Relaxed structures from a DFT study of interstitial H in amorphous In-Ga-Zn oxide (In:Ga:Zn = 3:2:1)

They can include metastable forms and reference structures, such as a clean host or a free molecule. Learned potentials proposed many of the starting structures, and made any amorphous part.

A periodic cell (Ga24HIn36O102Zn12, charge -1), relaxed in r2SCAN:
175
Lattice="12.9878 0 0 0 12.9878 0 0 0 12.9878" pbc="T T T"
O 8.679 5.883 0.006
O 10.219 11.44 0.064
O 0.702 11.778 0.108
In 0.437 4.328 0.181
Ga 10.345 0.307 0.422
O 8.998 9.141 0.373
O 12.293 9.47 0.803
In 2.767 12.033 0.77
O 0.537 2.242 0.865
H 2.935 6.635 0.901
Ga 0.459 8.082 1.004
O 5.495 0.581 1.102
In 7.417 1.464 1.147
Ga 4.194 4.141 1.096
O 2.342 4.405 1.166
O 6.534 8.037 1.33
O 5.249 5.605 1.377
O 10.633 6.85 1.396
O 7.367 3.598 1.456
O 0.178 6.252 1.473
In 5.898 10.106 1.509
O 11.733 4.066 1.646
In 8.594 7.439 1.56
Ga 12.499 11.19 1.569
O 9.603 1.521 1.759
Zn 9.312 10.474 1.754
O 3.929 10.799 1.945
O 11.691 12.929 1.877
O 7.59 11.245 2.103
In 11.822 2.1 2.265
In 2.005 2.554 2.353
O 1.581 8.246 2.449
O 2.73 0.463 2.533
Ga 11.586 5.696 2.451
O 4.165 2.957 2.576
In 2.022 6.154 2.638
O 10.895 10.61 2.794
O 0.83 10.948 2.89
In 5.524 7.115 2.991
In 4.785 0.817 3.063
Ga 7.261 4.397 3.104
O 7.547 6.211 3.127
O 8.87 8.381 3.435
O 6.933 1.251 3.549
O 5.343 9.266 3.55
O 0.483 1.737 3.615
Zn 9.078 1.718 3.645
O 1.809 4.308 3.6
Zn 10.857 12.287 3.748
Ga 3.854 10.536 3.794
O 3.799 6.373 3.885
Ga 0.882 9.281 3.882
O 12.321 8.108 4.002
In 7.391 12.039 4.005
In 1.301 12.746 3.978
O 8.521 3.534 4.144
Zn 3.939 4.311 4.137
O 5.308 11.929 4.126
O 11.047 5.527 4.23
O 10.934 2.47 4.264
In 10.593 9.127 4.28
O 5.916 4.292 4.426
O 9.202 12.951 4.498
O 2.698 9.21 4.622
Ga 8.211 7.194 4.755
Ga 10.123 4.047 4.917
O 12.381 12.627 4.912
O 2.911 11.772 4.965
O 4.61 1.379 5.164
O 1.168 6.459 5.322
O 6.381 7.556 5.266
Ga 6.102 9.402 5.294
O 7.609 10.416 5.348
Zn 1.24 4.541 5.383
In 6.535 2.451 5.455
Zn 12.252 6.807 5.452
In 12.438 1.751 5.589
O 0.343 10.046 5.596
O 10.526 10.714 5.637
In 2.95 7.397 5.736
O 3.03 3.727 5.821
O 8.151 5.684 5.912
O 1.508 0.995 5.966
Ga 3.097 1.911 6.018
O 9.417 8.024 6.013
Zn 4.663 12.276 6.118
Ga 12.131 11.319 6.254
Zn 9.242 0.281 6.445
O 12.968 3.645 6.441
In 6.107 5.641 6.443
O 4.909 10.193 6.423
In 2.119 10.545 6.536
O 8.226 1.941 6.586
O 10.229 3.843 6.779
O 11.076 0.735 6.902
O 4.101 6.095 6.878
In 9.012 9.904 6.91
O 5.742 3.57 7.107
O 11.438 6.341 7.16
O 5.895 0.098 7.418
O 2.606 8.722 7.383
Ga 11.797 4.571 7.497
In 9.332 6.299 7.521
O 0.192 11.713 7.737
In 3.683 4.218 7.768
O 8.808 11.902 7.769
O 3.067 11.961 7.838
O 3.278 1.897 7.877
In 1.573 0.451 8.048
Ga 8.863 2.96 8.005
Zn 4.381 9.608 8.156
O 10.658 9.99 8.339
O 7.401 9.604 8.352
O 0.026 1.792 8.53
O 6.196 6.21 8.605
In 6.803 11.687 8.65
Ga 11.338 0.967 8.673
In 5.297 1.714 8.667
O 8.577 4.66 8.669
O 2.065 4.302 9.128
O 7.285 2.364 9.238
O 9.364 7.543 9.175
Zn 1.809 8.475 9.162
O 12.089 4.393 9.315
O 10.05 2.115 9.362
Ga 0.602 3.284 9.429
O 0.216 7.435 9.377
Ga 9.762 11.357 9.371
In 11.366 8.38 9.476
O 4.722 3.705 9.574
O 5.075 10.862 9.569
Ga 12.961 11.364 9.631
In 6.745 4.434 9.667
O 3.9 8.445 9.654
O 11.268 12.422 9.677
Ga 5.135 7.115 9.753
Ga 8.033 8.641 9.809
O 1.62 10.317 9.798
In 3.219 11.981 10.097
O 8.138 12.375 10.23
O 1.149 12.863 10.179
O 4.63 0.595 10.312
Zn 12.968 6.027 10.621
O 9.129 9.983 10.662
O 6.514 8.063 10.771
O 12.184 10.059 10.754
In 8.225 1.461 10.899
In 3.2 4.382 10.938
In 11.094 3.106 11.146
O 4.153 6.244 11.132
O 0.402 2.87 11.214
In 4.877 9.701 11.336
O 11.057 7.573 11.503
O 6.609 5.085 11.632
O 9.118 3.254 11.737
O 1.576 5.568 11.722
Zn 1.229 10.143 11.787
O 3.221 10.924 11.94
O 11.708 4.998 11.953
In 0.636 0.885 12.151
O 11.421 1.242 12.199
In 4.754 1.388 12.242
O 6.725 2.241 12.188
In 8.19 11.27 12.158
In 10.809 9.51 12.296
O 4.127 3.362 12.445
Ga 2.839 7.15 12.373
O 1.377 8.29 12.379
O 6.272 10.698 12.534
O 2.755 0.735 12.556
Ga 10.464 6.22 12.601
O 8.527 0.316 12.714
Ga 7.817 4.174 12.696
In 5.897 6.783 12.651
O 4.366 8.266 12.729

A periodic cell (Ga24HIn36O102Zn12, charge -1), relaxed in HSE06:
175
Lattice="12.9878 0 0 0 12.9878 0 0 0 12.9878" pbc="T T T"
O 8.684 5.89 0.003
O 10.166 11.44 0.064
O 0.719 11.779 0.136
In 0.44 4.319 0.162
Ga 10.331 0.303 0.421
O 9.023 9.104 0.402
O 12.294 9.477 0.81
In 2.779 12.036 0.77
O 0.561 2.235 0.863
H 2.944 6.632 0.892
Ga 0.454 8.079 1.015
O 5.513 0.622 1.107
In 7.424 1.493 1.117
Ga 4.179 4.145 1.085
O 2.33 4.404 1.159
O 6.532 8.026 1.328
O 7.379 3.613 1.448
O 5.229 5.61 1.358
O 10.627 6.803 1.405
O 0.178 6.243 1.467
In 5.915 10.093 1.508
O 11.755 4.03 1.621
In 8.598 7.42 1.571
Ga 12.509 11.188 1.589
Zn 9.306 10.468 1.747
O 9.578 1.499 1.753
O 3.949 10.802 1.927
O 11.679 12.919 1.876
O 7.584 11.229 2.115
In 11.846 2.074 2.253
In 2.008 2.556 2.357
Ga 11.598 5.651 2.431
O 2.747 0.462 2.541
O 1.557 8.221 2.471
O 4.151 2.963 2.565
In 2.031 6.14 2.607
O 10.883 10.608 2.804
O 0.826 10.946 2.914
In 5.521 7.11 2.982
In 4.797 0.829 3.059
Ga 7.28 4.393 3.11
O 7.524 6.213 3.133
O 8.885 8.348 3.443
O 5.349 9.266 3.54
O 6.932 1.26 3.577
O 0.498 1.718 3.606
Zn 9.07 1.717 3.639
O 1.812 4.318 3.591
Ga 3.869 10.537 3.772
Zn 10.862 12.275 3.772
O 3.798 6.372 3.863
Ga 0.89 9.282 3.902
In 7.399 12.044 3.995
In 1.317 12.743 3.983
O 8.567 3.557 4.121
Zn 3.946 4.312 4.141
O 12.323 8.148 4.061
O 5.326 11.935 4.108
O 10.954 2.441 4.238
O 11.106 5.489 4.214
In 10.58 9.129 4.283
O 5.931 4.265 4.417
O 9.199 12.946 4.501
O 2.72 9.2 4.613
Ga 8.188 7.207 4.772
Ga 10.171 4.023 4.899
O 2.936 11.769 4.943
O 12.397 12.62 4.923
O 4.61 1.366 5.166
O 6.364 7.57 5.268
Ga 6.1 9.413 5.285
O 7.606 10.426 5.346
Zn 1.248 4.532 5.382
O 1.173 6.445 5.394
In 6.519 2.449 5.463
Zn 12.262 6.799 5.458
In 12.446 1.736 5.578
O 0.407 10.068 5.626
In 2.95 7.384 5.729
O 10.56 10.692 5.656
O 3.028 3.702 5.819
O 8.124 5.714 5.936
O 1.513 0.982 5.968
Ga 3.101 1.894 6.028
O 9.395 8.041 6.023
Zn 4.711 12.287 6.085
Ga 12.167 11.305 6.259
Zn 9.239 0.299 6.447
O 12.945 3.63 6.409
O 4.909 10.206 6.418
In 6.102 5.644 6.458
In 2.203 10.528 6.505
O 8.204 1.952 6.591
O 10.223 3.839 6.762
O 4.096 6.065 6.841
O 11.063 0.789 6.897
In 9.014 9.918 6.911
O 5.727 3.576 7.094
O 11.414 6.318 7.146
O 5.883 0.096 7.447
O 2.638 8.713 7.375
Ga 11.792 4.557 7.482
In 9.33 6.313 7.524
In 3.687 4.204 7.757
O 0.14 11.751 7.771
O 8.806 11.906 7.767
O 3.281 1.875 7.878
O 3.034 11.941 7.859
In 1.559 0.43 8.043
Ga 8.863 2.974 7.995
Zn 4.401 9.621 8.169
O 7.405 9.622 8.354
O 10.63 9.984 8.363
O 0.037 1.781 8.539
O 6.157 6.204 8.61
Ga 11.338 0.978 8.666
In 5.284 1.708 8.687
O 8.558 4.67 8.65
In 6.806 11.69 8.651
O 2.081 4.263 9.13
Zn 1.788 8.5 9.132
O 7.271 2.379 9.236
O 9.357 7.55 9.177
O 12.123 4.402 9.291
O 10.061 2.14 9.362
Ga 0.603 3.269 9.435
O 0.188 7.462 9.383
Ga 9.755 11.364 9.369
In 11.348 8.4 9.509
O 4.725 3.707 9.562
O 5.08 10.877 9.582
Ga 12.94 11.381 9.649
In 6.737 4.443 9.66
O 3.908 8.457 9.66
O 11.241 12.444 9.683
Ga 5.134 7.127 9.77
Ga 8.032 8.656 9.809
O 1.591 10.322 9.815
In 3.209 11.98 10.1
O 8.116 12.399 10.217
O 1.146 12.863 10.199
O 4.601 0.605 10.325
Zn 12.976 5.997 10.573
O 9.103 10.007 10.671
O 6.516 8.069 10.766
O 12.15 10.083 10.771
In 8.204 1.483 10.887
In 3.213 4.388 10.923
O 4.144 6.245 11.129
O 0.371 2.859 11.216
In 11.087 3.088 11.175
In 4.877 9.712 11.338
O 11.032 7.594 11.517
O 6.619 5.102 11.621
O 9.112 3.251 11.74
O 1.574 5.554 11.703
Zn 1.232 10.144 11.796
O 11.697 4.993 11.941
O 3.229 10.933 11.935
In 8.17 11.309 12.13
In 0.647 0.882 12.162
O 11.429 1.239 12.228
In 4.745 1.398 12.245
O 6.709 2.245 12.174
In 10.797 9.52 12.317
O 4.106 3.364 12.437
Ga 2.837 7.153 12.363
O 1.381 8.292 12.402
O 6.288 10.678 12.538
O 2.76 0.731 12.571
Ga 10.467 6.225 12.598
O 8.523 0.339 12.685
Ga 7.825 4.198 12.691
In 5.89 6.785 12.651
O 4.369 8.262 12.705

A periodic cell (Ga24HIn36O102Zn12, charge -1), relaxed in r2SCAN:
175
Lattice="12.9878 0 0 0 12.9878 0 0 0 12.9878" pbc="T T T"
O 0.661 11.796 0.099
In 0.32 4.447 0.213
O 10.197 11.454 0.161
Ga 10.303 0.3 0.515
H 4.026 8.351 0.509
O 8.969 9.177 0.456
O 0.749 2.422 0.789
O 2.78 5.667 0.762
O 12.33 9.475 0.762
In 2.694 11.836 0.884
Ga 4.209 4.465 0.98
Ga 0.423 8.032 0.981
O 5.521 0.618 1.182
O 5.627 5.566 1.163
In 7.452 1.494 1.252
O 6.432 8.121 1.322
O 7.55 3.614 1.44
O 10.464 6.695 1.383
O 0.129 6.262 1.469
O 11.648 4.017 1.561
In 8.505 7.489 1.637
Ga 12.503 11.202 1.569
In 6.013 10.171 1.663
O 9.605 1.464 1.845
Zn 9.373 10.442 1.871
O 11.764 12.976 1.922
O 3.992 10.703 2.05
O 7.682 11.307 2.192
In 11.899 2.119 2.294
In 2.109 2.543 2.348
O 1.643 8.353 2.316
Ga 11.574 5.653 2.408
O 2.809 0.468 2.502
O 4.037 3.347 2.479
In 2.253 6.39 2.782
O 11.012 10.635 2.829
O 0.969 10.996 2.772
In 5.267 7.064 2.924
Ga 7.386 4.497 3.036
In 4.844 0.649 3.128
O 1.491 4.441 3.089
O 7.448 6.35 3.206
O 9.011 8.459 3.46
O 6.976 1.221 3.578
O 0.599 1.776 3.598
Zn 9.149 1.767 3.72
O 5.443 9.206 3.731
Zn 10.876 12.348 3.73
Ga 0.955 9.329 3.829
O 12.435 8.137 3.942
Ga 3.928 10.423 3.915
O 8.678 3.616 4.021
In 1.344 12.749 3.962
In 7.462 12.069 4.11
Zn 4.183 4.448 4.174
O 11.179 5.52 4.205
O 5.373 11.871 4.206
O 11.033 2.5 4.287
O 6.089 4.146 4.301
In 10.749 9.182 4.388
O 9.265 0.016 4.55
O 2.689 9.13 4.661
Ga 8.328 7.307 4.789
Ga 10.177 4.108 4.931
O 2.941 11.742 4.936
O 12.419 12.708 4.85
Zn 1.217 4.463 4.978
O 4.642 1.413 5.094
O 4.533 6.257 5.106
O 1.363 6.427 5.06
Zn 12.408 6.768 5.327
In 6.564 2.456 5.453
Ga 6.175 9.43 5.48
O 0.282 10.204 5.463
O 7.636 10.531 5.501
In 12.481 1.753 5.638
O 2.998 3.732 5.615
O 10.528 10.797 5.681
O 8.37 5.684 5.799
O 6.803 7.76 5.774
Ga 3.098 1.908 5.897
O 1.546 0.945 5.952
In 2.956 7.364 6.022
O 9.626 8.101 6.03
Zn 4.637 12.221 6.225
O 0.111 3.682 6.298
In 6.226 5.749 6.334
Ga 12.095 11.51 6.279
Zn 9.229 0.283 6.497
O 4.879 10.189 6.508
In 2.019 10.585 6.501
O 8.273 1.992 6.57
O 10.355 3.781 6.776
O 11.134 0.522 6.891
O 5.715 3.74 6.997
O 11.566 6.338 7.035
In 9.061 9.929 6.98
Ga 11.933 4.585 7.383
O 2.471 8.823 7.447
O 5.922 0.102 7.451
In 9.457 6.36 7.462
O 3.377 1.852 7.736
In 3.623 4.126 7.675
O 3.341 6.185 7.799
O 0.251 11.691 7.753
O 3.123 11.889 7.806
O 8.828 11.957 7.863
Ga 8.924 3.001 8.008
In 1.69 0.42 8.063
O 0.019 1.727 8.344
Zn 4.185 9.897 8.28
O 7.454 9.671 8.439
O 10.685 10.051 8.414
O 8.556 4.73 8.549
O 6.018 6.292 8.479
Ga 11.345 0.93 8.652
In 5.306 1.676 8.716
In 6.801 11.685 8.708
O 2.071 3.896 9.114
O 9.372 7.582 9.145
O 7.298 2.404 9.212
O 12.146 4.424 9.2
Ga 4.397 6.835 9.198
Zn 1.746 8.53 9.234
O 10.103 2.129 9.327
Ga 0.488 3.147 9.401
O 0.172 7.46 9.434
Ga 9.768 11.399 9.447
O 4.734 3.631 9.497
In 6.684 4.531 9.476
In 11.347 8.433 9.549
O 3.872 8.521 9.684
O 5.036 10.987 9.724
Ga 12.985 11.389 9.667
O 11.302 12.449 9.751
Ga 8.05 8.665 9.869
O 1.64 10.382 9.885
O 1.174 12.927 10.175
O 8.084 12.398 10.309
O 4.585 0.699 10.412
Zn 12.828 5.893 10.464
In 3.191 12.062 10.484
O 9.166 10.041 10.734
In 3.166 4.141 10.846
O 12.221 10.073 10.823
In 8.084 1.472 10.938
O 3.856 6.11 10.857
O 6.646 8.217 10.974
O 0.177 2.713 11.138
In 11.005 3.019 11.248
In 4.95 9.581 11.318
O 6.485 5 11.473
O 10.932 7.617 11.537
O 1.377 5.31 11.578
O 9.02 3.247 11.708
Zn 1.19 9.974 11.803
O 11.54 4.995 11.896
O 3.208 10.66 12.106
In 0.619 0.867 12.195
Ga 2.643 6.741 12.191
In 8.136 11.275 12.24
O 6.631 2.297 12.276
In 10.766 9.547 12.337
O 11.419 1.251 12.39
In 4.695 1.419 12.388
O 1.378 8.079 12.367
O 2.788 0.439 12.468
Ga 10.286 6.226 12.55
In 6.245 6.814 12.509
O 3.74 3.284 12.618
Ga 7.643 4.128 12.63
O 4.224 7.942 12.641
O 6.199 10.713 12.627
O 8.481 0.344 12.759
O 8.435 6.013 12.881

A periodic cell (Ga24HIn36O102Zn12, charge -1), relaxed in HSE06:
175
Lattice="12.9878 0 0 0 12.9878 0 0 0 12.9878" pbc="T T T"
O 10.134 11.448 0.138
O 0.713 11.763 0.148
In 0.287 4.434 0.182
Ga 10.29 0.281 0.514
H 4.064 8.346 0.496
O 9.002 9.123 0.473
O 0.748 2.44 0.8
O 2.79 5.687 0.758
O 12.322 9.471 0.783
In 2.763 11.886 0.832
Ga 4.208 4.473 0.966
Ga 0.419 8.025 0.999
O 5.632 5.566 1.103
O 5.519 0.648 1.179
In 7.446 1.505 1.21
O 6.429 8.115 1.313
O 7.549 3.611 1.43
O 0.097 6.245 1.424
O 10.431 6.64 1.395
O 11.645 3.976 1.547
In 8.493 7.464 1.645
Ga 12.534 11.179 1.614
In 6.021 10.16 1.659
O 9.571 1.428 1.829
Zn 9.361 10.443 1.837
O 11.755 12.946 1.925
O 3.988 10.71 2.015
O 7.672 11.293 2.187
In 11.923 2.083 2.266
In 2.108 2.536 2.348
Ga 11.575 5.612 2.382
O 1.6 8.305 2.369
O 4.021 3.35 2.455
O 2.835 0.472 2.559
In 2.299 6.379 2.777
O 10.979 10.625 2.835
In 5.265 7.044 2.879
O 0.934 10.97 2.869
Ga 7.4 4.477 3.042
In 4.869 0.682 3.127
O 1.522 4.448 3.097
O 7.411 6.332 3.202
O 8.966 8.423 3.468
O 6.984 1.223 3.591
O 0.602 1.739 3.584
Zn 9.132 1.766 3.695
O 5.441 9.232 3.696
Zn 10.903 12.322 3.772
Ga 0.966 9.308 3.89
Ga 3.923 10.432 3.88
O 8.727 3.642 4.006
O 12.414 8.182 4.013
In 1.372 12.737 3.987
In 7.48 12.088 4.076
O 11.052 2.451 4.245
Zn 4.198 4.431 4.182
O 11.234 5.483 4.184
O 5.391 11.882 4.168
O 6.089 4.074 4.257
In 10.686 9.161 4.361
O 9.275 0.013 4.543
O 2.73 9.126 4.659
Ga 8.259 7.312 4.809
Ga 10.258 4.057 4.889
O 12.453 12.661 4.9
Zn 1.229 4.466 4.985
O 2.981 11.746 4.967
O 4.656 1.388 5.123
O 4.525 6.227 5.138
O 1.361 6.428 5.085
Zn 12.405 6.769 5.333
Ga 6.177 9.484 5.429
In 6.554 2.473 5.485
O 7.649 10.563 5.48
In 12.486 1.729 5.616
O 2.999 3.713 5.623
O 0.401 10.153 5.579
O 10.583 10.759 5.688
O 8.267 5.727 5.849
O 6.737 7.807 5.763
Ga 3.109 1.899 5.912
O 1.553 0.95 5.958
In 2.962 7.336 6.017
O 9.58 8.105 6.026
Zn 4.72 12.267 6.156
O 0.071 3.67 6.259
Ga 12.174 11.403 6.282
In 6.184 5.797 6.385
Zn 9.243 0.304 6.484
O 4.905 10.249 6.499
In 2.15 10.59 6.546
O 8.25 2.001 6.581
O 10.333 3.815 6.747
O 11.104 0.67 6.885
O 5.692 3.777 6.986
O 11.535 6.33 7.022
In 9.07 9.939 6.965
Ga 11.923 4.582 7.364
O 2.57 8.808 7.448
O 5.908 0.112 7.482
In 9.441 6.356 7.456
O 3.371 1.852 7.746
In 3.618 4.11 7.684
O 3.33 6.16 7.811
O 0.209 11.74 7.793
O 8.844 11.957 7.844
O 3.073 11.929 7.932
Ga 8.931 3.015 7.995
In 1.638 0.451 8.069
Zn 4.355 9.76 8.258
O 0.019 1.747 8.398
O 7.47 9.678 8.418
O 10.675 10.045 8.415
O 8.544 4.727 8.548
O 5.997 6.29 8.505
Ga 11.334 0.963 8.65
In 6.831 11.694 8.681
In 5.269 1.654 8.763
O 2.077 3.864 9.139
O 9.374 7.585 9.137
O 7.263 2.398 9.209
O 12.171 4.458 9.17
Ga 4.372 6.809 9.215
Zn 1.737 8.542 9.196
O 10.101 2.167 9.339
Ga 0.472 3.174 9.439
O 0.15 7.49 9.433
Ga 9.773 11.399 9.431
O 4.726 3.623 9.499
In 6.674 4.515 9.46
In 11.331 8.452 9.566
O 3.906 8.508 9.695
O 5.097 10.942 9.679
Ga 12.958 11.412 9.69
O 11.272 12.477 9.741
Ga 8.057 8.675 9.855
O 1.593 10.358 9.892
O 1.167 12.911 10.215
In 3.198 11.969 10.275
O 8.068 12.421 10.282
O 4.524 0.657 10.425
Zn 12.814 5.909 10.453
O 9.151 10.059 10.724
In 3.161 4.153 10.847
O 12.179 10.102 10.836
In 8.056 1.489 10.924
O 3.826 6.111 10.866
O 6.663 8.234 10.971
O 0.14 2.729 11.167
In 10.977 2.994 11.295
In 4.975 9.601 11.319
O 6.507 5.015 11.441
O 10.927 7.623 11.544
O 1.356 5.327 11.585
O 8.999 3.23 11.728
Zn 1.199 10.014 11.828
O 11.502 4.985 11.886
O 3.257 10.749 12.027
In 0.641 0.871 12.206
Ga 2.632 6.754 12.202
In 8.124 11.313 12.191
O 6.6 2.292 12.255
O 11.437 1.235 12.422
In 4.667 1.423 12.379
O 1.403 8.118 12.406
In 10.761 9.546 12.354
Ga 10.272 6.232 12.549
In 6.261 6.822 12.482
O 2.749 0.564 12.593
O 3.76 3.31 12.591
Ga 7.629 4.144 12.626
O 4.238 7.964 12.617
O 6.229 10.701 12.632
O 8.475 0.363 12.721
O 8.423 6.019 12.873
